Relaxed structures from a DFT study of NH3 adsorbed on Ru(0001) precovered with 2.5 acac per nm²

They can include metastable forms and reference structures, such as a clean host or a free molecule. Learned potentials proposed many of the starting structures, and made any amorphous part.

A slab (C20H31NO8Ru100), relaxed in rev-vdW-DF2 with the first 50 atoms held:
160
Lattice="13.5531 0 0 -6.7765 11.7373 0 0 0 25" pbc="T T F"
Ru 0 1.565 6
Ru 2.711 1.565 6
Ru 5.421 1.565 6
Ru 8.132 1.565 6
Ru 10.842 1.565 6
Ru -1.355 3.912 6
Ru 1.355 3.912 6
Ru 4.066 3.912 6
Ru 6.777 3.912 6
Ru 9.487 3.912 6
Ru -2.711 6.26 6
Ru 0 6.26 6
Ru 2.711 6.26 6
Ru 5.421 6.26 6
Ru 8.132 6.26 6
Ru -4.066 8.607 6
Ru -1.355 8.607 6
Ru 1.355 8.607 6
Ru 4.066 8.607 6
Ru 6.776 8.607 6
Ru -5.421 10.955 6
Ru -2.711 10.955 6
Ru 0 10.955 6
Ru 2.711 10.955 6
Ru 5.421 10.955 6
Ru 1.355 0.782 8.138
Ru 4.066 0.782 8.138
Ru 6.777 0.782 8.138
Ru 9.487 0.782 8.138
Ru 12.198 0.782 8.138
Ru 0 3.13 8.138
Ru 2.711 3.13 8.138
Ru 5.421 3.13 8.138
Ru 8.132 3.13 8.138
Ru 10.843 3.13 8.138
Ru -1.355 5.477 8.138
Ru 1.355 5.477 8.138
Ru 4.066 5.477 8.138
Ru 6.777 5.477 8.138
Ru 9.487 5.477 8.138
Ru -2.711 7.825 8.138
Ru 0 7.825 8.138
Ru 2.711 7.825 8.138
Ru 5.421 7.825 8.138
Ru 8.132 7.825 8.138
Ru -4.066 10.172 8.138
Ru -1.355 10.172 8.138
Ru 1.355 10.172 8.138
Ru 4.066 10.172 8.138
Ru 6.777 10.172 8.138
Ru 6.78 8.6 10.25
Ru -0.016 1.561 10.268
Ru 2.708 1.56 10.273
Ru 5.407 1.571 10.258
Ru 8.131 1.567 10.264
Ru 10.837 1.569 10.31
Ru -1.362 3.917 10.273
Ru 1.36 3.906 10.277
Ru 4.063 3.915 10.28
Ru 6.77 3.921 10.275
Ru 9.49 3.928 10.287
Ru -2.708 6.261 10.268
Ru -0.001 6.251 10.285
Ru 2.707 6.254 10.282
Ru 5.415 6.258 10.307
Ru 8.13 6.269 10.303
Ru -4.081 8.61 10.264
Ru -1.35 8.614 10.272
Ru 1.34 8.597 10.259
Ru 4.073 8.606 10.274
Ru -5.424 10.953 10.253
Ru -2.704 10.954 10.281
Ru -0.007 10.956 10.252
Ru 2.721 10.957 10.258
Ru 5.426 10.959 10.27
Ru 1.391 0.748 12.292
Ru 4.061 0.763 12.312
Ru 6.799 0.815 12.327
Ru -0.009 3.121 12.343
Ru 2.725 3.08 12.338
Ru 5.437 3.09 12.315
Ru 8.15 3.122 12.347
Ru -1.359 5.494 12.307
Ru 1.346 5.454 12.342
Ru -2.718 7.848 12.297
Ru 2.733 7.857 12.337
Ru 5.426 7.853 12.316
Ru -4.044 10.194 12.306
Ru 1.369 10.163 12.318
Ru 4.042 10.165 12.296
Ru 9.406 0.748 12.358
Ru 12.201 0.75 12.366
Ru 10.843 3.149 12.364
Ru 4.077 5.453 12.423
Ru 6.771 5.479 12.368
Ru 9.511 5.516 12.415
Ru -0.032 7.836 12.364
Ru 8.125 7.898 12.379
Ru -1.369 10.175 12.441
Ru 6.747 10.211 12.424
H -3.37 6.042 14.035
O 7.913 0.417 14.083
H 2.313 8.062 14.277
C 0.942 10.774 14.337
O 12.514 0.355 14.398
C 8.258 4.731 14.389
O 7.044 5.269 14.416
O 1.585 5.412 14.377
C 2.815 5.902 14.43
O -0.269 8.07 14.395
C 6.029 9.673 14.404
C 6.628 11.072 14.4
O 2.878 2.948 14.472
O 10.721 3.011 14.464
N -0.009 3.073 14.495
C 8.348 3.264 14.541
O 7.864 8.143 14.503
C -0.515 10.476 14.477
C 3.984 5.068 14.633
C -1.029 9.152 14.593
H 4.976 9.731 14.723
H -0.366 2.151 14.795
H 0.952 3.243 14.819
C 9.395 5.598 14.825
C 3.883 3.655 14.858
H -0.621 3.799 14.875
C 2.901 7.322 14.907
H -2.929 8.143 14.898
H 1.602 0.506 14.952
C 9.598 2.696 14.982
H 7.46 2.814 14.989
C 6.779 8.581 15.002
H -1.109 11.262 14.968
H 4.864 5.548 15.063
H 3.926 7.672 15.055
H 5.258 2.051 15.236
H 8.994 6.516 15.267
H 2.853 10.442 15.332
H -5.014 10.501 15.279
C -5.72 11.342 15.282
C -2.291 8.902 15.383
H 10.102 5.074 15.48
H -2.88 9.821 15.505
C 1.773 10.332 15.523
C 4.888 2.962 15.736
H 1.543 9.293 15.779
H 2.334 7.384 15.855
H 10.373 0.991 16.014
H 5.725 3.618 16.001
C 9.662 1.811 16.189
H 6.347 6.901 16.258
C 6.369 8 16.327
H -6.072 11.523 16.317
H -2.007 8.511 16.377
H 1.51 10.954 16.399
H 8.676 1.423 16.462
H 4.365 2.639 16.653
H 5.404 8.387 16.678
H 10.051 2.417 17.027
H 7.141 8.263 17.071

A slab (C20H31NO8Ru100), relaxed in rev-vdW-DF2 with the first 50 atoms held:
160
Lattice="13.5531 0 0 -6.7765 11.7373 0 0 0 25" pbc="T T F"
Ru 0 1.565 6
Ru 2.711 1.565 6
Ru 5.421 1.565 6
Ru 8.132 1.565 6
Ru 10.842 1.565 6
Ru -1.355 3.912 6
Ru 1.355 3.912 6
Ru 4.066 3.912 6
Ru 6.777 3.912 6
Ru 9.487 3.912 6
Ru -2.711 6.26 6
Ru 0 6.26 6
Ru 2.711 6.26 6
Ru 5.421 6.26 6
Ru 8.132 6.26 6
Ru -4.066 8.607 6
Ru -1.355 8.607 6
Ru 1.355 8.607 6
Ru 4.066 8.607 6
Ru 6.776 8.607 6
Ru -5.421 10.955 6
Ru -2.711 10.955 6
Ru 0 10.955 6
Ru 2.711 10.955 6
Ru 5.421 10.955 6
Ru 1.355 0.782 8.138
Ru 4.066 0.782 8.138
Ru 6.777 0.782 8.138
Ru 9.487 0.782 8.138
Ru 12.198 0.782 8.138
Ru 0 3.13 8.138
Ru 2.711 3.13 8.138
Ru 5.421 3.13 8.138
Ru 8.132 3.13 8.138
Ru 10.843 3.13 8.138
Ru -1.355 5.477 8.138
Ru 1.355 5.477 8.138
Ru 4.066 5.477 8.138
Ru 6.777 5.477 8.138
Ru 9.487 5.477 8.138
Ru -2.711 7.825 8.138
Ru 0 7.825 8.138
Ru 2.711 7.825 8.138
Ru 5.421 7.825 8.138
Ru 8.132 7.825 8.138
Ru -4.066 10.172 8.138
Ru -1.355 10.172 8.138
Ru 1.355 10.172 8.138
Ru 4.066 10.172 8.138
Ru 6.777 10.172 8.138
Ru 0.01 10.962 10.238
Ru -0.009 1.565 10.272
Ru 2.718 1.573 10.289
Ru 5.408 1.573 10.262
Ru 8.141 1.571 10.269
Ru 10.845 1.573 10.278
Ru -1.363 3.909 10.28
Ru 1.353 3.915 10.283
Ru 4.062 3.918 10.284
Ru 6.777 3.916 10.284
Ru 9.486 3.923 10.284
Ru -2.714 6.27 10.283
Ru -0.001 6.267 10.278
Ru 2.706 6.261 10.286
Ru 5.414 6.265 10.306
Ru 8.128 6.268 10.301
Ru -4.076 8.598 10.269
Ru -1.356 8.606 10.251
Ru 1.34 8.603 10.275
Ru 4.076 8.606 10.28
Ru 6.774 8.602 10.25
Ru -5.43 10.965 10.26
Ru -2.714 10.968 10.251
Ru 2.71 10.954 10.27
Ru 5.421 10.954 10.266
Ru 9.458 0.731 12.317
Ru 1.369 0.767 12.295
Ru 6.798 0.777 12.289
Ru -0.015 3.127 12.35
Ru 5.436 3.097 12.315
Ru -1.355 5.487 12.307
Ru 1.324 5.483 12.341
Ru 5.435 7.851 12.33
Ru -4.061 10.184 12.29
Ru 1.37 10.209 12.305
Ru 4.023 10.191 12.301
Ru -1.363 10.254 12.329
Ru 12.203 0.748 12.36
Ru 4.086 0.77 12.384
Ru 2.708 3.123 12.351
Ru 8.134 3.087 12.362
Ru 10.844 3.136 12.359
Ru 4.071 5.467 12.399
Ru 6.76 5.465 12.365
Ru 9.499 5.513 12.396
Ru -2.665 7.82 12.389
Ru -0.048 7.862 12.368
Ru 2.717 7.87 12.375
Ru 8.111 7.878 12.372
Ru 6.748 10.212 12.418
H 9.917 6.163 14.055
H 2.257 8.361 14.146
C -2.389 9.632 14.142
O -0.51 8.081 14.333
H -3.505 9.719 14.294
O 4.284 0.29 14.374
O 12.546 0.353 14.384
C 8.148 4.627 14.385
O 6.933 5.174 14.405
O 1.417 5.538 14.403
C 6.02 9.665 14.393
C -1.737 10.915 14.443
C 6.645 11.056 14.401
N -0.059 3.079 14.5
O 10.658 3.054 14.456
O 2.775 3.156 14.47
C 2.598 6.104 14.461
O 7.871 8.146 14.499
C -1.852 8.277 14.47
C 8.255 3.18 14.552
C 3.814 5.317 14.616
C 9.512 2.504 14.728
H 4.963 9.733 14.703
H -0.352 2.131 14.79
H 0.882 3.316 14.841
C 3.757 3.898 14.849
C 9.27 5.506 14.812
H -0.739 3.746 14.872
C 2.633 7.546 14.889
H 1.661 0.429 14.975
H 7.374 2.679 14.959
C 6.751 8.548 14.965
H 10.38 0.577 15.145
H 4.673 5.825 15.058
H 6.74 0.169 15.282
H 3.611 7.859 15.266
C -5.733 11.32 15.324
H 4.997 2.237 15.387
H 10.04 4.961 15.364
H 8.829 6.338 15.373
H 0.049 10.116 15.381
H -5.075 10.45 15.426
C -0.615 10.987 15.447
H 8.62 0.686 15.534
C 9.573 1.224 15.518
H 1.841 7.686 15.645
C 4.768 3.251 15.749
C -2.352 7.697 15.775
H 5.667 3.866 15.863
H -2.101 6.632 15.865
H -3.432 7.848 15.904
H 6.319 6.819 16.154
C 6.305 7.915 16.253
H -6.134 11.586 16.321
H -1.051 11.038 16.463
H 9.834 1.505 16.557
H -1.833 8.229 16.594
H 5.318 8.267 16.581
H 4.283 3.132 16.736
H 7.039 8.181 17.035

A slab (C20H31NO8Ru100), relaxed in rev-vdW-DF2 with the first 50 atoms held:
160
Lattice="13.5531 0 0 -6.7765 11.7373 0 0 0 25" pbc="T T F"
Ru 0 1.565 6
Ru 2.711 1.565 6
Ru 5.421 1.565 6
Ru 8.132 1.565 6
Ru 10.842 1.565 6
Ru -1.355 3.912 6
Ru 1.355 3.912 6
Ru 4.066 3.912 6
Ru 6.777 3.912 6
Ru 9.487 3.912 6
Ru -2.711 6.26 6
Ru 0 6.26 6
Ru 2.711 6.26 6
Ru 5.421 6.26 6
Ru 8.132 6.26 6
Ru -4.066 8.607 6
Ru -1.355 8.607 6
Ru 1.355 8.607 6
Ru 4.066 8.607 6
Ru 6.776 8.607 6
Ru -5.421 10.955 6
Ru -2.711 10.955 6
Ru 0 10.955 6
Ru 2.711 10.955 6
Ru 5.421 10.955 6
Ru 1.355 0.782 8.138
Ru 4.066 0.782 8.138
Ru 6.777 0.782 8.138
Ru 9.487 0.782 8.138
Ru 12.198 0.782 8.138
Ru 0 3.13 8.138
Ru 2.711 3.13 8.138
Ru 5.421 3.13 8.138
Ru 8.132 3.13 8.138
Ru 10.843 3.13 8.138
Ru -1.355 5.477 8.138
Ru 1.355 5.477 8.138
Ru 4.066 5.477 8.138
Ru 6.777 5.477 8.138
Ru 9.487 5.477 8.138
Ru -2.711 7.825 8.138
Ru 0 7.825 8.138
Ru 2.711 7.825 8.138
Ru 5.421 7.825 8.138
Ru 8.132 7.825 8.138
Ru -4.066 10.172 8.138
Ru -1.355 10.172 8.138
Ru 1.355 10.172 8.138
Ru 4.066 10.172 8.138
Ru 6.777 10.172 8.138
Ru 2.707 10.948 10.247
Ru -5.433 10.97 10.239
Ru 2.711 1.55 10.27
Ru -0.011 1.567 10.271
Ru 5.411 1.556 10.305
Ru 8.115 1.581 10.259
Ru 10.838 1.579 10.258
Ru -1.372 3.91 10.3
Ru 1.365 3.92 10.272
Ru 4.077 3.916 10.261
Ru 6.777 3.916 10.271
Ru 9.493 3.91 10.297
Ru -2.701 6.269 10.3
Ru 0.005 6.251 10.276
Ru 2.716 6.266 10.287
Ru 5.423 6.271 10.255
Ru 8.146 6.262 10.258
Ru -4.066 8.591 10.254
Ru -1.347 8.596 10.275
Ru 1.356 8.604 10.291
Ru 4.075 8.599 10.286
Ru 6.785 8.594 10.275
Ru -2.703 10.963 10.253
Ru 0.007 10.957 10.265
Ru 5.421 10.963 10.266
Ru 9.426 0.748 12.333
Ru 6.754 0.787 12.31
Ru 0.024 3.133 12.333
Ru 2.72 3.125 12.285
Ru 8.095 3.127 12.344
Ru 5.373 3.153 12.348
Ru 4.103 5.433 12.344
Ru -1.367 5.48 12.345
Ru 1.386 5.478 12.347
Ru 8.104 7.845 12.319
Ru 5.468 7.854 12.318
Ru -1.367 10.13 12.326
Ru 6.786 10.139 12.311
Ru -4.09 10.155 12.292
Ru 1.333 10.21 12.338
Ru 4.094 10.177 12.33
Ru 1.356 0.754 12.36
Ru 12.193 0.772 12.354
Ru 10.848 3.056 12.432
Ru 6.833 5.475 12.428
Ru 9.503 5.504 12.367
Ru 0.032 7.819 12.436
Ru 2.763 7.831 12.355
Ru -2.702 7.903 12.366
Ru 4.05 0.772 12.456
O 4.9 4.428 14.139
O -2.292 9.265 14.081
C 3.608 11.733 14.14
C 7.313 4.512 14.311
H -1.644 5.238 14.339
C -3.394 10.132 14.306
O 1.437 10.73 14.334
H 3.974 10.656 14.274
O 1.708 0.824 14.395
C 11.451 1 14.429
O 11.07 2.327 14.423
H 7.198 3.389 14.37
C 6.014 5.181 14.412
O 1.15 5.726 14.389
C 0.139 6.609 14.421
C 8.97 0.104 14.461
N 0.168 3.169 14.455
O 9.456 5.508 14.506
O 2.796 8.025 14.471
C -2.895 11.524 14.486
C 3.035 0.922 14.599
C 0.412 8.027 14.593
H 0.764 2.37 14.73
H 0.582 4.072 14.747
H -0.796 3.041 14.809
C -1.175 6.076 14.943
H 3.081 3.06 15.03
H -0.399 8.603 15.049
H -1.903 11.612 14.953
C 8.475 4.979 15.084
H -1.928 6.861 15.069
H 4.901 6.904 15.073
C 1.751 8.314 15.104
H -4.634 8.566 15.125
H 7.401 1.305 15.314
C 3.45 2.104 15.438
C 5.779 6.315 15.379
H 6.65 6.985 15.431
C -4.327 9.596 15.371
H -5.226 10.226 15.443
C 8.468 1.09 15.484
H 9.057 2.016 15.457
H 4.541 2.182 15.525
C 12.303 0.572 15.617
H 5.724 11.228 15.561
H -0.279 1.068 15.693
H -0.989 5.575 15.914
H 3.014 1.98 16.448
H 5.576 5.907 16.388
H -3.815 9.588 16.354
H 8.563 0.636 16.489
H 11.733 0.772 16.545
C 1.894 8.779 16.523
C 8.546 4.79 16.571
H 2.877 9.244 16.676
H 9.467 4.24 16.823
H 1.092 9.482 16.783
H 7.675 4.247 16.958
H 8.606 5.774 17.066
H 1.812 7.902 17.189
